Relaxed surfaces of MgZrB2O6 (R-3)

Miller indices refer to the conventional cell with roughly a = 4.8 Å, c = 15.1 Å. A slab's termination, or an adsorbate's site, needn't be the most stable one. Unless it was free, the lattice is the bulk crystal's, which may come from another functional.

A (01-12) slab (6 B, 3 Mg, 18 O and 3 Zr atoms), relaxed in r2SCAN:
30
Lattice="4.7528 0 0 0 5.7531 0 0 0 27.9601" pbc="T T F"
O 1.141 4.834 8.767
B 4.6 4.771 9.139
O 3.79 0.142 9.36
O 4.014 3.57 9.54
Zr 2.375 4.687 10.323
Mg 4.691 1.802 10.389
O 1.717 2.755 11.004
O 0.809 0.048 11.258
B 2.37 2.251 12.12
O 3.748 2.292 12.153
B 0.034 5.218 12.23
O 3.413 5.208 12.165
O 1.678 1.754 13.197
O 0.691 4.578 13.264
Zr 0 2.74 13.98
Mg 2.376 5.617 13.98
O 4.062 0.903 14.696
O 3.075 3.726 14.763
B 4.719 0.262 15.73
O 1.34 0.272 15.796
O 1.005 3.188 15.807
B 2.383 3.229 15.84
O 3.943 5.432 16.702
O 3.036 2.726 16.956
Zr 2.378 0.793 17.637
Mg 0.062 3.678 17.571
O 0.739 1.91 18.42
O 0.963 5.338 18.601
B 0.152 0.709 18.821
O 3.612 0.646 19.193

A (01-12) slab with OH added as an adsorbate (12 B, 1 H, 6 Mg, 37 O and 6 Zr atoms, net moment 1 μB), relaxed in r2SCAN with the first 32 atoms held:
62
Lattice="4.7528 5.7531 0 -4.7528 5.7531 0 0 0 27.9601" pbc="T T F"
O -3.612 4.834 7.517
O 1.141 4.834 7.517
B -0.152 4.771 7.889
B -0.152 10.524 7.889
O -0.963 5.895 8.11
O 3.79 5.895 8.11
O -0.739 3.57 8.29
O -0.739 9.323 8.29
Mg -0.062 1.802 9.139
Zr -2.378 4.687 9.073
Zr 2.375 4.687 9.073
Mg -0.062 7.555 9.139
O 1.717 2.755 9.754
O 1.717 8.508 9.754
O -3.943 5.801 10.008
O 0.809 5.801 10.008
O -1.005 2.292 10.903
O -1.34 5.208 10.915
O 3.413 5.208 10.915
B -2.383 8.004 10.87
O -1.005 8.045 10.903
B 2.37 8.004 10.87
B 0.034 5.218 10.98
B 0.034 10.971 10.98
O -3.075 7.508 11.947
O 1.678 7.508 11.947
O 0.691 4.578 12.014
O 0.691 10.331 12.014
Zr 0 2.74 12.73
Mg -2.376 5.617 12.73
Mg 2.376 5.617 12.73
Zr 0 8.493 12.73
O -0.683 0.908 13.451
O -1.682 3.752 13.492
O -0.696 6.657 13.47
O -1.673 9.478 13.517
B -0.016 0.267 14.491
B -0.04 6.013 14.499
O 1.34 6.017 14.54
O 1.007 3.188 14.551
B 2.386 3.229 14.597
B -2.372 3.259 14.567
O -3.398 6.024 14.553
O 1.007 8.941 14.555
O -0.781 5.423 15.488
O 3.947 5.451 15.458
O -1.704 2.751 15.673
O -1.721 8.489 15.718
Mg 0.051 3.638 16.305
Zr 2.346 6.618 16.322
Mg 0.061 9.435 16.345
Zr -2.358 6.565 16.449
O 0.691 1.899 17.171
O 0.82 7.709 17.212
O 0.909 5.314 17.288
O -3.817 5.338 17.382
B 0.108 0.695 17.566
O 3.55 6.393 17.928
O -1.144 6.536 17.948
B 0.251 6.567 17.943
H 1.822 6.475 19.238
O 0.867 6.296 19.251

A (01-12) slab with OH added as an adsorbate (12 B, 1 H, 6 Mg, 37 O and 6 Zr atoms, net moment 1 μB), relaxed in r2SCAN with the first 32 atoms held:
62
Lattice="4.7528 5.7531 0 -4.7528 5.7531 0 0 0 27.9601" pbc="T T F"
O -3.612 4.834 7.517
O 1.141 4.834 7.517
B -0.152 4.771 7.889
B -0.152 10.524 7.889
O -0.963 5.895 8.11
O 3.79 5.895 8.11
O -0.739 3.57 8.29
O -0.739 9.323 8.29
Mg -0.062 1.802 9.139
Zr -2.378 4.687 9.073
Zr 2.375 4.687 9.073
Mg -0.062 7.555 9.139
O 1.717 2.755 9.754
O 1.717 8.508 9.754
O -3.943 5.801 10.008
O 0.809 5.801 10.008
O -1.005 2.292 10.903
O -1.34 5.208 10.915
O 3.413 5.208 10.915
B -2.383 8.004 10.87
O -1.005 8.045 10.903
B 2.37 8.004 10.87
B 0.034 5.218 10.98
B 0.034 10.971 10.98
O -3.075 7.508 11.947
O 1.678 7.508 11.947
O 0.691 4.578 12.014
O 0.691 10.331 12.014
Zr 0 2.74 12.73
Mg -2.376 5.617 12.73
Mg 2.376 5.617 12.73
Zr 0 8.493 12.73
O -0.687 0.892 13.393
O -1.683 3.684 13.55
O 3.057 3.748 13.472
O -0.662 6.632 13.451
B -0.023 0.297 14.443
B 2.377 3.221 14.539
B -0.036 5.999 14.501
O -3.402 6.062 14.505
B -2.385 3.148 14.618
O 0.998 3.201 14.555
O 1.337 5.989 14.61
O 0.987 8.922 14.578
O 3.981 5.496 15.436
O -0.834 5.416 15.464
O -1.693 8.414 15.596
O -1.72 2.594 15.702
Mg -0.019 3.65 16.293
Zr -2.37 6.575 16.331
Mg -0.008 9.449 16.405
Zr 2.354 6.357 16.458
O 0.759 1.985 17.203
O 0.808 7.662 17.196
O -3.747 5.411 17.378
O 3.18 4.486 17.533
O 0.804 5.349 17.45
B 0.238 0.777 17.626
B 0.098 6.545 17.612
O -1.202 6.596 17.947
O 3.706 6.526 18.112
H 2.675 4.301 18.335

A (01-12) slab (12 B, 6 Mg, 36 O and 6 Zr atoms), relaxed in HSE06+D4 with the first 32 atoms held:
60
Lattice="4.7528 5.7531 0 -4.7528 5.7531 0 0 0 27.9601" pbc="T T F"
O -3.612 4.834 7.517
O 1.141 4.834 7.517
B -0.152 4.771 7.889
B -0.152 10.524 7.889
O -0.963 5.895 8.11
O 3.79 5.895 8.11
O -0.739 3.57 8.29
O -0.739 9.323 8.29
Mg -0.062 1.802 9.139
Zr -2.378 4.687 9.073
Zr 2.375 4.687 9.073
Mg -0.062 7.555 9.139
O 1.717 2.755 9.754
O 1.717 8.508 9.754
O -3.943 5.801 10.008
O 0.809 5.801 10.008
O -1.005 2.292 10.903
O -1.34 5.208 10.915
O 3.413 5.208 10.915
B -2.383 8.004 10.87
O -1.005 8.045 10.903
B 2.37 8.004 10.87
B 0.034 5.218 10.98
B 0.034 10.971 10.98
O -3.075 7.508 11.947
O 1.678 7.508 11.947
O 0.691 4.578 12.014
O 0.691 10.331 12.014
Zr 0 2.74 12.73
Mg -2.376 5.617 12.73
Mg 2.376 5.617 12.73
Zr 0 8.493 12.73
O -0.689 0.914 13.437
O -0.689 6.667 13.437
O -1.671 3.723 13.499
O -1.671 9.476 13.499
B -0.035 0.266 14.462
O 1.013 3.191 14.535
O -3.417 6.029 14.53
B -0.035 6.019 14.462
O 1.335 6.029 14.53
O 1.013 8.944 14.535
B -2.364 3.227 14.569
B 2.388 3.227 14.569
O -0.815 5.435 15.424
O 3.938 5.435 15.424
O -1.716 2.719 15.68
O -1.716 8.472 15.68
Mg 0.062 3.679 16.285
Mg 0.062 9.432 16.285
Zr -2.376 6.548 16.354
Zr 2.376 6.548 16.354
O 0.743 1.905 17.122
O 0.743 7.659 17.122
O -3.788 5.342 17.306
O 0.965 5.342 17.306
B 0.154 0.709 17.522
B 0.154 6.462 17.522
O -1.137 6.403 17.892
O 3.616 6.403 17.892

A (01-12) slab with OH added as an adsorbate (12 B, 1 H, 6 Mg, 37 O and 6 Zr atoms, net moment 1 μB), relaxed in HSE06+D4 with the first 32 atoms held:
62
Lattice="4.7528 5.7531 0 -4.7528 5.7531 0 0 0 27.9601" pbc="T T F"
O -3.612 4.834 7.517
O 1.141 4.834 7.517
B -0.152 4.771 7.889
B -0.152 10.524 7.889
O -0.963 5.895 8.11
O 3.79 5.895 8.11
O -0.739 3.57 8.29
O -0.739 9.323 8.29
Mg -0.062 1.802 9.139
Zr -2.378 4.687 9.073
Zr 2.375 4.687 9.073
Mg -0.062 7.555 9.139
O 1.717 2.755 9.754
O 1.717 8.508 9.754
O -3.943 5.801 10.008
O 0.809 5.801 10.008
O -1.005 2.292 10.903
O -1.34 5.208 10.915
O 3.413 5.208 10.915
B -2.383 8.004 10.87
O -1.005 8.045 10.903
B 2.37 8.004 10.87
B 0.034 5.218 10.98
B 0.034 10.971 10.98
O -3.075 7.508 11.947
O 1.678 7.508 11.947
O 0.691 4.578 12.014
O 0.691 10.331 12.014
Zr 0 2.74 12.73
Mg -2.376 5.617 12.73
Mg 2.376 5.617 12.73
Zr 0 8.493 12.73
O -0.685 0.904 13.386
O -0.659 6.643 13.442
O -1.675 3.68 13.539
O 3.065 3.746 13.46
B -0.023 0.303 14.426
O 1.008 3.204 14.532
B 2.383 3.221 14.52
B -0.034 6.003 14.482
O -3.405 6.067 14.491
B -2.381 3.147 14.598
O 1.337 5.994 14.593
O 0.995 8.927 14.556
O -0.833 5.418 15.436
O 3.977 5.502 15.412
O -1.691 8.413 15.573
O -1.723 2.591 15.681
Mg -0.018 3.645 16.254
Zr -2.363 6.578 16.298
Zr 2.355 6.364 16.424
Mg -0.003 9.452 16.37
O 0.763 1.973 17.147
O 0.814 7.659 17.153
O -3.732 5.411 17.33
O 0.815 5.355 17.402
O 3.206 4.519 17.524
B 0.248 0.77 17.571
B 0.106 6.544 17.563
O -1.192 6.595 17.898
O 3.717 6.51 18.061
H 2.742 4.348 18.35
